Relaxed structures from a DFT study of these cases:
- bulk polar (Pca21) Hf0.5Zr0.5O2; ordered alloy, stress-free
- bulk hcp Ti; stress-free
- a shorted capacitor of polar (Pca21) Hf0.5Zr0.5O2 (111) between Ti(0001) electrodes; 6 cation planes thick, ordered alloy, hcp Ti strained to fit the film, abrupt single-domain model

They can include metastable forms, forms that only their symmetry keeps from distorting, and reference structures, such as a clean host or a free molecule. Many lattices were held, and may come from another functional. Learned potentials proposed many of the starting structures, and made any amorphous part.

A periodic stack of film and electrode (12 Hf, 48 O, 42 Ti and 12 Zr atoms), relaxed in r2SCAN+rVV10 with its third lattice vector free:
114
Lattice="-3.4862 6.227 0 -7.2698 0 0 -3.3009 3.2185 33.5865" pbc="T T T"
Zr -5.226 3.236 0.279
Hf -9.016 3.385 0.409
O -3.475 2.091 0.776
O -8.942 5.463 0.968
O -7.074 3.113 1.15
O -0.624 0.441 1.824
O -4.613 3.836 2.223
O -6.82 6.337 2.313
O -9.189 3.362 2.496
O -5.498 1.295 2.896
Hf -3.548 2.115 2.987
Zr -7.304 2.206 3.064
Zr -8.673 5.407 3.142
Hf -5.172 5.467 3.266
O -6.967 4.21 3.693
O -1.735 1.33 3.985
O -3.217 5.261 4.083
O -4.105 2.628 4.855
O -8.082 5.974 5.118
O -6.83 2.227 5.25
O -5.362 5.446 5.397
O -8.973 3.408 5.87
Hf -7.027 4.26 5.909
Zr -3.512 4.334 6.018
Zr -1.409 1.287 6.112
Hf -5.168 1.364 6.22
O -10.437 6.343 6.644
O -3.221 1.121 7.026
O -5.241 3.452 6.956
O -7.6 4.763 7.786
O -8.087 1.855 8.081
O -3.052 4.343 8.198
O -5.356 1.339 8.346
O -5.185 5.523 8.833
Hf -10.507 6.373 8.845
Zr -6.997 6.449 8.969
Zr -4.893 3.395 9.074
Hf -8.658 3.481 9.173
O -3.161 2.234 9.604
O -8.73 5.571 9.894
O -6.713 3.255 9.973
O -11.085 6.886 10.719
O -4.291 3.977 11.056
O -6.542 6.461 11.142
O -8.852 3.47 11.305
O -5.181 1.438 11.716
Hf -3.248 2.264 11.847
Zr -7.008 2.321 11.916
Zr -8.387 5.538 12.005
Hf -4.871 5.631 12.069
O -6.645 4.327 12.551
O -1.469 1.484 12.837
O -10.193 5.435 12.919
O -3.826 2.708 13.772
O -7.719 6.171 13.917
O -6.512 2.237 14.081
O -5.073 5.62 14.195
Hf -6.691 4.388 14.679
O -8.623 3.708 14.807
Zr -3.374 4.488 14.806
Zr -11.797 7.648 15.007
Hf -8.404 7.619 15.148
O -5.123 3.534 16.013
O -2.585 2.089 16.365
O -7.215 5.554 16.428
Ti -8.542 4.052 16.826
Ti -10.277 6.158 17.071
Ti -5.58 5.156 17.482
Ti -3.725 3.189 17.616
Ti -6.325 2.412 17.735
Ti -12.349 7.703 18.058
Ti -7.963 6.49 18.45
Ti -10.788 5.287 19.394
Ti -8.508 3.773 19.509
Ti -5.856 3.966 19.907
Ti -3.752 2.452 20.275
Ti -5.814 6.512 20.401
Ti -10.494 7.776 20.635
Ti -8.438 5.839 21.362
Ti -3.938 4.836 21.981
Ti -9.13 2.955 22.274
Ti -6.687 3.847 22.525
Ti -8.153 8.263 22.866
Ti -6.083 6.457 23.115
Ti -10.722 7.335 23.487
Ti -8.625 5.516 23.932
Ti -4.746 4.45 24.545
Ti -6.193 8.514 24.84
Ti -7.44 3.28 25.348
Ti -8.831 7.824 25.741
Ti -11.509 6.812 26.06
Ti -9.575 4.928 26.242
Ti -6.777 5.885 26.158
Ti -4.781 4.079 27.163
Ti -13.135 8.56 27.4
Ti -10.372 8.8 28.017
Ti -8.127 4.682 28.522
Ti -8.169 7.414 28.591
Ti -10.408 6.136 28.775
Ti -5.666 6.203 28.845
Ti -3.509 3.445 29.673
Ti -6.166 4.014 30.313
Ti -11.799 8.466 30.407
Ti -8.769 5.075 31.147
Ti -6.881 7.142 31.13
Ti -11.401 5.661 31.269
Ti -9.479 7.758 31.315
O -11.395 7.537 32.246
O -4.567 4.889 32.993
O -8.994 4.509 33.076
O -6.699 7.502 33.054
O -8.991 8.468 33.284
Hf -3.399 3.288 33.49
Zr -7.163 3.423 33.577
